Relaxed structures from a DFT study of an adatom of Ag on free-standing monolayer 2H-WS2

They can include metastable forms and reference structures, such as a clean host or a free molecule. Learned potentials proposed many of the starting structures, and made any amorphous part.

A slab (AgS72W36, charge +2, net moment 1 μB), relaxed in r2SCAN+rVV10:
109
Lattice="19.0199 0 0 -9.5099 16.4717 0 0 0 19" pbc="T T F"
S 0 1.833 6.963
S 3.175 1.825 6.966
S 6.338 1.828 6.959
S 9.51 1.832 6.957
S 12.683 1.828 6.958
S 15.846 1.825 6.965
S -1.584 4.57 6.958
S 1.584 4.57 6.958
S 4.756 4.575 6.958
S 7.928 4.573 6.957
S 11.092 4.573 6.956
S 14.264 4.575 6.957
S -3.174 7.318 6.955
S 0 7.321 6.954
S 3.174 7.318 6.955
S 6.34 7.319 6.958
S 9.51 7.323 6.959
S 12.68 7.319 6.958
S -4.759 10.069 6.958
S -1.584 10.066 6.955
S 1.585 10.065 6.954
S 4.759 10.069 6.958
S 7.931 10.064 6.965
S 11.089 10.063 6.966
S -6.338 12.809 6.964
S -3.175 12.813 6.959
S 0 12.816 6.955
S 3.175 12.813 6.958
S 6.338 12.809 6.963
S 9.51 12.805 6.973
S -7.92 15.558 6.973
S -4.757 15.562 6.966
S -1.584 15.557 6.958
S 1.585 15.556 6.958
S 4.758 15.562 6.965
S 7.921 15.559 6.972
W 0 0.009 8.526
W 3.177 0.004 8.538
W 6.347 -0.001 8.525
W 9.51 0.006 8.52
W 12.674 -0.001 8.524
W 15.843 0.004 8.537
W 1.591 2.743 8.527
W 7.921 2.742 8.52
W 11.1 2.742 8.52
W 17.43 2.743 8.527
W 4.758 2.751 8.525
W 14.262 2.751 8.524
W -3.166 5.487 8.519
W 0 5.495 8.518
W 3.166 5.487 8.52
W 6.347 5.486 8.52
W 9.51 5.495 8.52
W 12.674 5.486 8.519
W -4.756 8.24 8.519
W -1.592 8.232 8.516
W 1.592 8.232 8.516
W 4.756 8.24 8.52
W 7.921 8.229 8.525
W 11.099 8.229 8.525
W -3.166 10.979 8.519
W 0 10.989 8.516
W 3.166 10.978 8.518
W 6.345 10.977 8.526
W 9.51 10.971 8.538
W 12.675 10.977 8.527
W -7.917 13.722 8.526
W -4.755 13.731 8.527
W -1.59 13.724 8.52
W 1.59 13.724 8.519
W 4.755 13.731 8.526
W 7.917 13.722 8.526
S 0 1.838 10.09
S 3.178 1.839 10.093
S 6.343 1.831 10.087
S 9.51 1.832 10.083
S 12.678 1.831 10.086
S 15.843 1.839 10.092
S -1.584 4.578 10.084
S 1.584 4.578 10.084
S 4.757 4.581 10.084
S 7.928 4.573 10.083
S 11.093 4.573 10.082
S 14.264 4.58 10.083
S -3.171 7.319 10.08
S 0 7.324 10.078
S 3.171 7.32 10.08
S 6.336 7.316 10.084
S 9.51 7.317 10.087
S 12.685 7.316 10.083
S -4.752 10.065 10.084
S -1.582 10.064 10.078
S 1.582 10.064 10.078
S 4.752 10.065 10.084
S 7.92 10.054 10.092
S 11.1 10.054 10.092
S -6.333 12.806 10.09
S -3.168 12.809 10.084
S 0 12.813 10.08
S 3.169 12.808 10.084
S 6.334 12.807 10.09
S 9.51 12.816 10.092
S -7.93 15.553 10.093
S -4.743 15.557 10.093
S -1.579 15.554 10.084
S 1.58 15.554 10.083
S 4.744 15.557 10.091
S 7.93 15.554 10.092
Ag 9.507 14.629 12.046

A slab (AgS72W36, charge +1), relaxed in r2SCAN+rVV10:
109
Lattice="19.0199 0 0 -9.5099 16.4717 0 0 0 19" pbc="T T F"
S 0.001 1.835 6.987
S 3.175 1.831 6.989
S 6.343 1.831 6.987
S 9.511 1.83 6.986
S 12.68 1.83 6.988
S 15.846 1.83 6.992
S -1.586 4.575 6.988
S 1.586 4.575 6.987
S 4.757 4.576 6.985
S 7.927 4.574 6.985
S 11.095 4.574 6.986
S 14.264 4.575 6.987
S -3.171 7.32 6.987
S -0.001 7.321 6.986
S 3.17 7.321 6.985
S 6.341 7.319 6.985
S 9.51 7.318 6.987
S 12.68 7.319 6.987
S -4.756 10.065 6.988
S -1.586 10.066 6.986
S 1.585 10.067 6.986
S 4.756 10.065 6.987
S 7.927 10.061 6.989
S 11.093 10.061 6.99
S -6.335 12.809 6.987
S -3.169 12.812 6.988
S 0 12.812 6.987
S 3.17 12.813 6.988
S 6.336 12.809 6.986
S 9.51 12.8 6.994
S -7.916 15.561 6.993
S -4.751 15.56 6.99
S -1.583 15.557 6.987
S 1.585 15.558 6.987
S 4.754 15.56 6.992
S 7.917 15.561 6.994
W 0.001 0.007 8.546
W 7.927 2.746 8.549
W 0 5.491 8.549
W 3.172 5.491 8.549
W 6.342 5.489 8.548
W 9.511 5.488 8.55
W -1.586 8.236 8.549
W 1.585 8.236 8.548
W 4.756 8.234 8.549
W 0 10.981 8.549
W 3.17 10.981 8.549
W -7.918 13.723 8.546
W 7.919 13.723 8.546
W 3.185 0.008 8.559
W 6.345 0.002 8.552
W 9.511 0.001 8.55
W 12.677 0.001 8.553
W 15.838 0.007 8.561
W -1.585 2.746 8.553
W 1.587 2.747 8.552
W 4.76 2.748 8.551
W 11.095 2.745 8.55
W 14.262 2.748 8.553
W -3.171 5.491 8.551
W 12.679 5.489 8.55
W -4.756 8.234 8.551
W 7.924 8.23 8.551
W 11.096 8.23 8.552
W -6.34 10.979 8.553
W -3.17 10.981 8.55
W 6.34 10.979 8.552
W 9.51 10.963 8.559
W -4.753 13.727 8.553
W -1.584 13.727 8.551
W 1.584 13.728 8.551
W 4.754 13.726 8.553
S 0.002 1.835 10.115
S 3.177 1.841 10.116
S 6.345 1.833 10.114
S 9.511 1.831 10.113
S 12.677 1.832 10.116
S 15.846 1.84 10.118
S -1.585 4.579 10.113
S 1.586 4.579 10.112
S 4.757 4.579 10.112
S 7.926 4.575 10.112
S 11.094 4.574 10.113
S 14.263 4.578 10.115
S -3.17 7.321 10.113
S 0 7.322 10.112
S 3.17 7.321 10.111
S 6.338 7.317 10.113
S 9.51 7.315 10.115
S 12.681 7.317 10.114
S -4.753 10.064 10.114
S -1.585 10.066 10.113
S 1.584 10.066 10.112
S 4.753 10.063 10.112
S 7.918 10.054 10.116
S 11.101 10.055 10.117
S -6.335 12.809 10.115
S -3.167 12.811 10.114
S 0 12.811 10.113
S 3.168 12.81 10.113
S 6.336 12.808 10.114
S 9.511 12.81 10.108
S -7.923 15.557 10.108
S -4.742 15.556 10.117
S -1.581 15.557 10.114
S 1.582 15.557 10.115
S 4.745 15.555 10.118
S 7.928 15.555 10.111
Ag 9.527 14.623 12.015

A slab (AgS72W36, charge +1), relaxed in r2SCAN+rVV10:
109
Lattice="19.0199 0 0 -9.5099 16.4717 0 0 0 19" pbc="T T F"
S 0.001 1.837 7.023
S 3.176 1.832 7.015
S 6.342 1.831 7.013
S 9.511 1.831 7.01
S 12.68 1.832 7.013
S 15.846 1.833 7.016
S -1.587 4.576 7.015
S 1.588 4.576 7.014
S 4.758 4.575 7.012
S 7.926 4.575 7.009
S 11.095 4.575 7.01
S 14.263 4.576 7.013
S -3.171 7.321 7.011
S 0 7.32 7.012
S 3.171 7.321 7.01
S 6.341 7.319 7.009
S 9.51 7.319 7.009
S 12.679 7.32 7.01
S -4.755 10.065 7.011
S -1.585 10.066 7.011
S 1.585 10.066 7.01
S 4.755 10.065 7.01
S 7.926 10.063 7.012
S 11.094 10.063 7.013
S -6.339 12.807 7.015
S -3.17 12.812 7.013
S 0.001 12.812 7.011
S 3.171 12.812 7.011
S 6.341 12.808 7.014
S 9.511 12.804 7.015
S -7.918 15.552 7.023
S -4.752 15.557 7.016
S -1.583 15.557 7.011
S 1.585 15.557 7.011
S 4.754 15.559 7.015
S 7.92 15.553 7.023
W 0.001 -0.001 8.567
W 3.183 0.005 8.583
W 6.345 0.001 8.577
W 9.511 0.001 8.574
W 12.677 0.001 8.576
W 15.84 0.006 8.582
W 4.761 2.747 8.579
W 7.928 2.746 8.574
W 11.094 2.746 8.574
W 14.261 2.748 8.579
W 1.598 2.752 8.582
W 17.425 2.753 8.583
W -3.173 5.494 8.576
W 0.001 5.492 8.577
W 3.174 5.493 8.575
W 6.343 5.491 8.573
W 9.51 5.49 8.573
W 12.678 5.491 8.574
W -1.586 8.236 8.574
W 1.586 8.236 8.573
W 4.756 8.235 8.572
W 7.925 8.232 8.573
W 11.094 8.232 8.574
W 14.264 8.235 8.574
W -3.17 10.98 8.575
W 0 10.981 8.574
W 3.17 10.981 8.573
W 6.339 10.977 8.575
W 9.51 10.974 8.579
W 12.681 10.976 8.576
W -4.754 13.725 8.578
W -1.584 13.726 8.575
W 1.585 13.727 8.574
W 4.755 13.726 8.577
W 7.925 13.713 8.582
W 11.096 13.712 8.582
S 3.181 1.835 10.144
S 6.347 1.831 10.14
S 9.511 1.831 10.137
S 12.674 1.831 10.139
S 15.842 1.836 10.144
S 0.002 1.851 10.136
S -1.589 4.587 10.141
S 1.591 4.587 10.141
S 4.76 4.58 10.139
S 7.927 4.576 10.137
S 11.093 4.576 10.137
S 14.261 4.58 10.14
S -3.171 7.324 10.138
S 0 7.324 10.137
S 3.172 7.324 10.136
S 6.34 7.32 10.136
S 9.509 7.318 10.137
S 12.679 7.32 10.137
S -4.753 10.063 10.138
S -1.584 10.066 10.137
S 1.585 10.066 10.136
S 4.753 10.063 10.136
S 7.922 10.059 10.139
S 11.096 10.058 10.139
S -6.333 12.8 10.142
S -3.167 12.81 10.139
S 0.001 12.811 10.137
S 3.169 12.81 10.137
S 6.333 12.801 10.14
S 9.51 12.8 10.144
S -7.905 15.544 10.135
S 7.908 15.545 10.135
S -4.742 15.555 10.142
S -1.58 15.556 10.138
S 1.583 15.556 10.138
S 4.745 15.555 10.141
Ag -9.502 16.468 11.991

A slab (AgS72W36, charge +1, net moment 2 μB), relaxed in r2SCAN+rVV10:
109
Lattice="19.0199 0 0 -9.5099 16.4717 0 0 0 19" pbc="T T F"
S 0.001 1.828 6.9
S 3.174 1.826 6.892
S 6.338 1.828 6.89
S 9.511 1.833 6.888
S 12.683 1.828 6.89
S 15.847 1.826 6.892
S -1.581 4.57 6.895
S 1.582 4.57 6.894
S 4.755 4.578 6.89
S 7.928 4.573 6.888
S 11.093 4.573 6.888
S 14.266 4.578 6.89
S -3.172 7.319 6.892
S 0.001 7.322 6.893
S 3.173 7.319 6.892
S 6.337 7.319 6.89
S 9.511 7.323 6.89
S 12.684 7.319 6.89
S -4.757 10.071 6.894
S -1.582 10.064 6.893
S 1.584 10.064 6.893
S 4.758 10.071 6.894
S 7.93 10.064 6.892
S 11.091 10.064 6.892
S -6.341 12.812 6.899
S -3.175 12.811 6.894
S 0.001 12.814 6.892
S 3.177 12.811 6.894
S 6.342 12.812 6.899
S 9.511 12.82 6.897
S -7.932 15.552 6.897
S -4.755 15.561 6.892
S -1.581 15.554 6.89
S 1.583 15.554 6.89
S 4.757 15.561 6.892
S 7.933 15.552 6.898
W 0.001 0 8.468
W 9.511 0.005 8.453
W 1.593 2.739 8.459
W 7.922 2.742 8.451
W 11.1 2.742 8.452
W 17.428 2.739 8.459
W 4.758 2.752 8.453
W 14.264 2.752 8.454
W -3.165 5.487 8.455
W 0.001 5.495 8.457
W 3.166 5.487 8.455
W 6.346 5.487 8.452
W 9.511 5.495 8.451
W 12.675 5.487 8.453
W -4.755 8.241 8.455
W -1.589 8.233 8.456
W 1.591 8.233 8.456
W 4.756 8.241 8.455
W 7.92 8.23 8.453
W 11.101 8.23 8.453
W -3.165 10.978 8.457
W 0.001 10.986 8.456
W 3.167 10.978 8.457
W 6.35 10.977 8.459
W 9.511 10.985 8.452
W 12.672 10.977 8.459
W -7.923 13.725 8.468
W -4.756 13.735 8.459
W -1.589 13.724 8.455
W 1.591 13.724 8.455
W 4.757 13.735 8.459
W 7.925 13.725 8.468
W -6.343 16.469 8.452
W -3.162 16.469 8.453
W 3.163 16.469 8.454
W 6.345 16.469 8.452
S 0.001 1.837 10.028
S 3.179 1.829 10.02
S 6.341 1.83 10.015
S 9.511 1.834 10.015
S 12.681 1.83 10.016
S 15.842 1.829 10.021
S -1.583 4.573 10.019
S 1.584 4.573 10.019
S 4.757 4.579 10.018
S 7.929 4.573 10.015
S 11.092 4.573 10.015
S 14.264 4.579 10.018
S -3.172 7.319 10.018
S 0.001 7.324 10.019
S 3.174 7.318 10.018
S 6.338 7.317 10.017
S 9.511 7.32 10.015
S 12.683 7.317 10.018
S -4.755 10.068 10.019
S -1.581 10.064 10.019
S 1.583 10.064 10.019
S 4.757 10.068 10.019
S 7.931 10.059 10.02
S 11.091 10.059 10.02
S -6.333 12.807 10.028
S -3.172 12.811 10.019
S 0.001 12.814 10.018
S 3.173 12.81 10.019
S 6.335 12.807 10.028
S 9.511 12.821 10.04
S -7.933 15.551 10.04
S -4.751 15.564 10.02
S -1.58 15.556 10.018
S 1.582 15.556 10.018
S 4.752 15.564 10.021
S 7.934 15.551 10.04
Ag 9.514 14.639 12.112

A slab (AgS72W36, net moment 1 μB), relaxed in r2SCAN+rVV10:
109
Lattice="19.0199 0 0 -9.5099 16.4717 0 0 0 19" pbc="T T F"
S 0 1.83 6.884
S 3.171 1.831 6.887
S 6.341 1.831 6.887
S 9.51 1.83 6.887
S 12.68 1.831 6.887
S 15.85 1.831 6.888
S -1.586 4.573 6.889
S 1.586 4.573 6.888
S 4.756 4.575 6.887
S 7.925 4.575 6.888
S 11.095 4.575 6.888
S 14.264 4.576 6.888
S -3.17 7.32 6.888
S 0 7.319 6.888
S 3.17 7.32 6.888
S 6.34 7.32 6.887
S 9.51 7.32 6.888
S 12.68 7.32 6.888
S -4.756 10.065 6.888
S -1.585 10.066 6.888
S 1.585 10.066 6.888
S 4.755 10.066 6.888
S 7.925 10.064 6.887
S 11.094 10.064 6.887
S -6.342 12.81 6.888
S -3.171 12.812 6.888
S 0 12.811 6.888
S 3.171 12.812 6.888
S 6.343 12.811 6.888
S 9.51 12.809 6.887
S -7.925 15.556 6.883
S -4.756 15.558 6.888
S -1.585 15.557 6.888
S 1.586 15.557 6.888
S 4.757 15.559 6.889
S 7.926 15.556 6.883
W 0 -0.001 8.444
W 3.169 0.001 8.449
W 4.758 2.746 8.449
W 14.263 2.747 8.45
W 9.51 10.977 8.45
W -7.927 13.726 8.449
W -4.757 13.727 8.45
W 6.341 0.001 8.45
W 9.51 0 8.45
W 12.68 0.001 8.451
W 15.853 0.001 8.45
W -1.585 2.743 8.451
W 1.586 2.743 8.45
W 7.926 2.745 8.45
W 11.095 2.745 8.451
W 0 5.489 8.451
W 3.172 5.49 8.451
W 6.34 5.49 8.45
W 9.51 5.49 8.451
W 12.679 5.49 8.451
W 15.848 5.49 8.451
W -4.755 8.235 8.451
W -1.585 8.235 8.451
W 1.585 8.235 8.45
W 4.755 8.235 8.45
W 7.925 8.235 8.45
W 11.094 8.235 8.451
W -3.171 10.981 8.45
W 0 10.981 8.451
W 3.17 10.981 8.45
W 6.341 10.979 8.45
W 12.679 10.979 8.45
W -1.585 13.726 8.45
W 1.586 13.727 8.45
W 4.757 13.727 8.45
W 7.927 13.727 8.45
S 0.001 1.829 10.021
S 3.173 1.831 10.016
S 6.341 1.831 10.013
S 9.51 1.83 10.014
S 12.679 1.831 10.014
S 15.848 1.832 10.016
S -1.586 4.576 10.014
S 1.586 4.576 10.013
S 4.757 4.575 10.013
S 7.925 4.575 10.013
S 11.094 4.575 10.014
S 14.263 4.576 10.014
S -3.17 7.321 10.014
S 0 7.32 10.013
S 3.17 7.321 10.013
S 6.34 7.32 10.014
S 9.509 7.32 10.013
S 12.679 7.32 10.014
S -4.755 10.066 10.013
S -1.585 10.066 10.013
S 1.585 10.066 10.013
S 4.755 10.066 10.013
S 7.925 10.064 10.014
S 11.094 10.064 10.014
S -6.34 12.81 10.013
S -3.171 12.812 10.013
S 0 12.812 10.013
S 3.171 12.812 10.013
S 6.34 12.81 10.013
S 9.51 12.808 10.016
S -7.924 15.555 10.019
S -4.754 15.556 10.013
S -1.585 15.557 10.013
S 1.586 15.557 10.013
S 4.755 15.557 10.013
S 7.926 15.556 10.021
Ag -9.488 16.455 12.117

A slab (AgS72W36, charge +1), relaxed in HSE06:
109
Lattice="18.9535 0 0 -9.4768 16.4142 0 0 0 19" pbc="T T F"
S 0 1.829 6.957
S 3.164 1.823 6.961
S 6.32 1.824 6.957
S 9.478 1.824 6.956
S 12.636 1.824 6.959
S 15.791 1.822 6.963
S -1.581 4.559 6.957
S 1.581 4.559 6.956
S 4.74 4.559 6.955
S 7.899 4.559 6.955
S 11.056 4.559 6.956
S 14.214 4.559 6.957
S -3.16 7.295 6.955
S 0 7.295 6.954
S 3.159 7.295 6.954
S 6.319 7.294 6.955
S 9.477 7.294 6.958
S 12.635 7.294 6.957
S -4.739 10.03 6.957
S -1.58 10.031 6.955
S 1.579 10.031 6.954
S 4.739 10.03 6.956
S 7.9 10.027 6.961
S 11.053 10.027 6.962
S -6.313 12.764 6.957
S -3.158 12.768 6.957
S 0 12.767 6.955
S 3.159 12.768 6.957
S 6.314 12.764 6.957
S 9.477 12.756 6.965
S -7.888 15.507 6.965
S -4.736 15.506 6.962
S -1.578 15.503 6.957
S 1.58 15.504 6.957
S 4.738 15.507 6.963
S 7.889 15.507 6.965
W 0.001 0.007 8.512
W 3.171 0.007 8.527
W 6.322 0.001 8.518
W 9.477 0.001 8.515
W 12.633 0.001 8.519
W 15.784 0.006 8.528
W -1.58 2.737 8.518
W 1.581 2.737 8.517
W 4.742 2.738 8.517
W 7.899 2.736 8.515
W 11.056 2.736 8.516
W 14.213 2.738 8.519
W -3.16 5.472 8.515
W 0 5.472 8.514
W 3.16 5.472 8.513
W 6.319 5.47 8.514
W 9.477 5.47 8.515
W 12.635 5.471 8.515
W -4.738 8.206 8.515
W -1.58 8.207 8.513
W 1.579 8.207 8.512
W 4.738 8.206 8.513
W 7.897 8.202 8.517
W 11.057 8.203 8.518
W -6.317 10.941 8.518
W -3.158 10.943 8.515
W 0 10.943 8.513
W 3.158 10.942 8.514
W 6.317 10.94 8.517
W 9.477 10.929 8.527
W -7.89 13.675 8.512
W -4.736 13.679 8.518
W -1.578 13.679 8.515
W 1.579 13.679 8.515
W 4.737 13.679 8.518
W 7.891 13.675 8.512
S 0.001 1.83 10.074
S 3.165 1.835 10.078
S 6.322 1.826 10.076
S 9.477 1.824 10.074
S 12.632 1.826 10.077
S 15.791 1.835 10.079
S -1.579 4.564 10.074
S 1.581 4.564 10.073
S 4.74 4.563 10.073
S 7.898 4.559 10.073
S 11.056 4.559 10.074
S 14.214 4.563 10.075
S -3.158 7.296 10.073
S 0 7.297 10.071
S 3.158 7.296 10.071
S 6.315 7.292 10.073
S 9.477 7.29 10.076
S 12.638 7.292 10.075
S -4.735 10.028 10.074
S -1.578 10.03 10.071
S 1.579 10.03 10.071
S 4.735 10.028 10.072
S 7.89 10.02 10.078
S 11.063 10.02 10.078
S -6.312 12.763 10.074
S -3.155 12.765 10.074
S 0 12.765 10.073
S 3.156 12.765 10.073
S 6.313 12.763 10.074
S 9.477 12.771 10.069
S -7.9 15.5 10.07
S -4.726 15.502 10.078
S -1.575 15.502 10.075
S 1.576 15.502 10.075
S 4.727 15.501 10.079
S 7.903 15.499 10.071
Ag 9.491 14.579 12.046

A slab (AgS72W36, charge +1), relaxed in HSE06:
109
Lattice="18.9535 0 0 -9.4768 16.4142 0 0 0 19" pbc="T T F"
S 0.001 1.833 6.98
S 3.165 1.826 6.977
S 6.32 1.824 6.975
S 9.478 1.824 6.973
S 12.635 1.825 6.975
S 15.791 1.826 6.977
S -1.582 4.561 6.977
S 1.583 4.561 6.976
S 4.741 4.559 6.974
S 7.899 4.559 6.972
S 11.056 4.559 6.973
S 14.214 4.56 6.975
S -3.159 7.296 6.973
S 0 7.294 6.974
S 3.16 7.295 6.972
S 6.319 7.294 6.972
S 9.477 7.294 6.972
S 12.635 7.294 6.972
S -4.738 10.03 6.973
S -1.579 10.031 6.973
S 1.58 10.031 6.972
S 4.739 10.03 6.973
S 7.898 10.028 6.975
S 11.056 10.029 6.975
S -6.317 12.763 6.978
S -3.159 12.767 6.975
S 0.001 12.767 6.973
S 3.16 12.767 6.974
S 6.318 12.763 6.977
S 9.478 12.76 6.977
S -7.888 15.497 6.981
S -4.735 15.503 6.978
S -1.578 15.502 6.974
S 1.579 15.503 6.974
S 4.737 15.504 6.977
S 7.89 15.497 6.98
W 0.001 -0.001 8.518
W 3.169 0.005 8.54
W 6.322 0 8.535
W 9.478 0.001 8.532
W 12.633 0.001 8.534
W 15.786 0.005 8.539
W 1.591 2.741 8.538
W 4.743 2.738 8.536
W 7.9 2.737 8.532
W 11.055 2.737 8.532
W 14.212 2.738 8.536
W 17.365 2.742 8.538
W -3.161 5.474 8.533
W 0.001 5.472 8.534
W 3.162 5.474 8.533
W 6.32 5.471 8.532
W 9.477 5.471 8.531
W 12.634 5.472 8.532
W -4.739 8.206 8.532
W -1.58 8.207 8.531
W 1.58 8.207 8.531
W 4.74 8.206 8.531
W 7.898 8.204 8.532
W 11.056 8.204 8.532
W -6.316 10.939 8.534
W -3.158 10.942 8.532
W 0 10.943 8.531
W 3.159 10.942 8.532
W 6.317 10.939 8.534
W 9.477 10.937 8.536
W -4.737 13.677 8.536
W -1.578 13.678 8.533
W 1.579 13.679 8.532
W 4.738 13.678 8.535
W 7.898 13.666 8.538
W 11.057 13.666 8.539
S 0.001 1.835 10.084
S 3.169 1.83 10.096
S 6.325 1.825 10.093
S 9.478 1.824 10.091
S 12.631 1.825 10.093
S 15.786 1.829 10.095
S -1.583 4.57 10.093
S 1.584 4.569 10.093
S 4.743 4.564 10.092
S 7.899 4.56 10.091
S 11.055 4.56 10.091
S 14.212 4.564 10.092
S -3.16 7.298 10.091
S 0 7.298 10.09
S 3.16 7.298 10.09
S 6.319 7.294 10.09
S 9.477 7.293 10.091
S 12.636 7.295 10.091
S -4.736 10.028 10.091
S -1.578 10.031 10.09
S 1.579 10.031 10.09
S 4.736 10.028 10.09
S 7.895 10.024 10.092
S 11.058 10.024 10.092
S -6.311 12.757 10.094
S -3.156 12.765 10.092
S 0.001 12.766 10.091
S 3.157 12.765 10.091
S 6.312 12.757 10.094
S 9.477 12.755 10.095
S -7.888 15.496 10.085
S -4.727 15.501 10.095
S -1.575 15.502 10.092
S 1.577 15.501 10.091
S 4.729 15.501 10.094
S 7.888 15.496 10.085
Ag 0.002 0.002 12.028

A slab (AgS72W36, net moment 1 μB), relaxed in HSE06:
109
Lattice="18.9535 0 0 -9.4768 16.4142 0 0 0 19" pbc="T T F"
S 0 1.82 6.797
S 3.16 1.822 6.792
S 6.318 1.824 6.79
S 9.477 1.824 6.789
S 12.636 1.824 6.79
S 15.794 1.822 6.792
S -1.579 4.557 6.793
S 1.579 4.557 6.792
S 4.738 4.56 6.79
S 7.897 4.56 6.788
S 11.057 4.56 6.788
S 14.216 4.56 6.79
S -3.159 7.295 6.791
S 0 7.294 6.791
S 3.159 7.295 6.791
S 6.318 7.296 6.789
S 9.477 7.295 6.789
S 12.636 7.296 6.79
S -4.74 10.033 6.793
S -1.58 10.031 6.791
S 1.58 10.031 6.791
S 4.741 10.033 6.792
S 7.899 10.031 6.792
S 11.055 10.031 6.792
S -6.321 12.769 6.797
S -3.161 12.768 6.793
S 0 12.767 6.791
S 3.162 12.768 6.793
S 6.322 12.769 6.797
S 9.477 12.771 6.796
S -7.901 15.5 6.796
S -4.739 15.504 6.792
S -1.579 15.502 6.79
S 1.58 15.502 6.79
S 4.739 15.503 6.792
S 7.901 15.5 6.796
W 3.16 0 8.348
W 6.32 0.001 8.348
W 9.477 0 8.347
W 12.634 0.001 8.348
W 15.794 0 8.348
W 4.74 2.737 8.348
W 7.898 2.736 8.347
W 11.056 2.736 8.347
W 14.214 2.737 8.348
W -3.159 5.471 8.349
W 0 5.471 8.35
W 3.159 5.471 8.349
W 6.318 5.471 8.347
W 9.477 5.471 8.347
W 12.636 5.471 8.347
W -4.738 8.207 8.349
W -1.579 8.207 8.349
W 1.58 8.207 8.349
W 4.739 8.207 8.349
W 7.897 8.206 8.348
W 11.057 8.206 8.348
W 0 10.943 8.349
W 3.16 10.943 8.35
W 9.477 10.942 8.348
W -1.579 13.679 8.349
W 1.58 13.679 8.349
W 1.581 2.734 8.352
W 17.372 2.734 8.352
W -3.159 10.943 8.35
W 6.321 10.942 8.352
W 12.633 10.942 8.352
W -7.899 13.68 8.36
W -4.739 13.681 8.352
W 4.739 13.681 8.352
W 7.9 13.68 8.36
W -9.477 16.411 8.36
S 0 1.828 9.914
S 3.163 1.825 9.909
S 6.32 1.825 9.906
S 9.477 1.825 9.905
S 12.634 1.825 9.906
S 15.791 1.825 9.909
S -1.58 4.56 9.908
S 1.581 4.56 9.908
S 4.74 4.56 9.906
S 7.898 4.559 9.905
S 11.056 4.559 9.905
S 14.214 4.56 9.907
S -3.159 7.295 9.907
S 0 7.295 9.907
S 3.159 7.295 9.907
S 6.318 7.294 9.906
S 9.477 7.293 9.905
S 12.636 7.294 9.907
S -4.738 10.03 9.908
S -1.579 10.031 9.907
S 1.58 10.031 9.907
S 4.739 10.03 9.908
S 7.899 10.027 9.909
S 11.055 10.027 9.909
S -6.314 12.765 9.914
S -3.158 12.767 9.908
S 0 12.767 9.907
S 3.158 12.767 9.908
S 6.315 12.765 9.914
S 9.477 12.772 9.921
S -7.902 15.5 9.922
S -4.735 15.505 9.909
S -1.578 15.503 9.907
S 1.579 15.503 9.907
S 4.736 15.505 9.909
S 7.902 15.5 9.921
Ag 9.479 14.588 12.212

A slab (AgS72W36, net moment 1 μB), relaxed in HSE06:
109
Lattice="18.9535 0 0 -9.4768 16.4142 0 0 0 19" pbc="T T F"
S 0 1.823 6.759
S 3.159 1.824 6.761
S 6.318 1.824 6.758
S 9.477 1.824 6.757
S 12.636 1.824 6.758
S 15.795 1.824 6.761
S -1.58 4.556 6.76
S 1.58 4.556 6.761
S 4.739 4.559 6.758
S 7.898 4.559 6.757
S 11.056 4.559 6.757
S 14.215 4.559 6.758
S -3.159 7.294 6.758
S 0 7.293 6.759
S 3.159 7.294 6.758
S 6.318 7.295 6.757
S 9.477 7.295 6.757
S 12.636 7.295 6.757
S -4.739 10.031 6.758
S -1.579 10.031 6.758
S 1.58 10.03 6.758
S 4.739 10.031 6.758
S 7.898 10.03 6.758
S 11.056 10.03 6.758
S -6.321 12.767 6.76
S -3.16 12.767 6.758
S 0 12.767 6.758
S 3.161 12.767 6.758
S 6.321 12.767 6.76
S 9.477 12.767 6.761
S -7.898 15.503 6.759
S -4.74 15.504 6.76
S -1.58 15.503 6.758
S 1.58 15.503 6.758
S 4.741 15.504 6.76
S 7.898 15.503 6.759
W 0 0 8.317
W 3.157 0.001 8.319
W 6.319 0.001 8.317
W 9.477 0 8.316
W 12.636 0.001 8.317
W 15.797 0.001 8.319
W -1.579 2.733 8.319
W 1.58 2.733 8.319
W 4.741 2.737 8.316
W 7.898 2.736 8.316
W 11.056 2.736 8.316
W 14.213 2.737 8.316
W -3.16 5.471 8.317
W 0 5.47 8.318
W 3.16 5.471 8.317
W 6.319 5.472 8.316
W 9.477 5.471 8.315
W 12.636 5.472 8.316
W -4.738 8.207 8.316
W -1.579 8.207 8.316
W 1.58 8.206 8.316
W 4.739 8.207 8.316
W 7.898 8.206 8.316
W 11.057 8.206 8.316
W -6.318 10.942 8.317
W -3.159 10.943 8.316
W 0 10.943 8.315
W 3.16 10.943 8.316
W 6.319 10.942 8.317
W 9.477 10.94 8.316
W -7.899 13.679 8.319
W -4.739 13.679 8.317
W -1.579 13.679 8.316
W 1.58 13.679 8.316
W 4.74 13.679 8.318
W 7.9 13.679 8.319
S 0 1.819 9.884
S 3.163 1.826 9.879
S 6.32 1.825 9.875
S 9.477 1.824 9.874
S 12.634 1.825 9.875
S 15.791 1.826 9.878
S -1.58 4.56 9.876
S 1.58 4.56 9.876
S 4.741 4.56 9.875
S 7.898 4.56 9.874
S 11.056 4.56 9.874
S 14.214 4.56 9.875
S -3.159 7.295 9.874
S 0 7.295 9.874
S 3.159 7.295 9.874
S 6.318 7.295 9.874
S 9.477 7.294 9.874
S 12.636 7.295 9.874
S -4.738 10.03 9.874
S -1.579 10.031 9.874
S 1.58 10.031 9.874
S 4.739 10.03 9.874
S 7.898 10.029 9.875
S 11.056 10.029 9.875
S -6.317 12.765 9.876
S -3.159 12.767 9.874
S 0 12.766 9.874
S 3.159 12.767 9.874
S 6.318 12.765 9.876
S 9.477 12.762 9.878
S -7.901 15.505 9.884
S -4.737 15.502 9.876
S -1.579 15.502 9.874
S 1.579 15.502 9.874
S 4.737 15.502 9.876
S 7.902 15.505 9.884
Ag -9.456 16.397 12.243
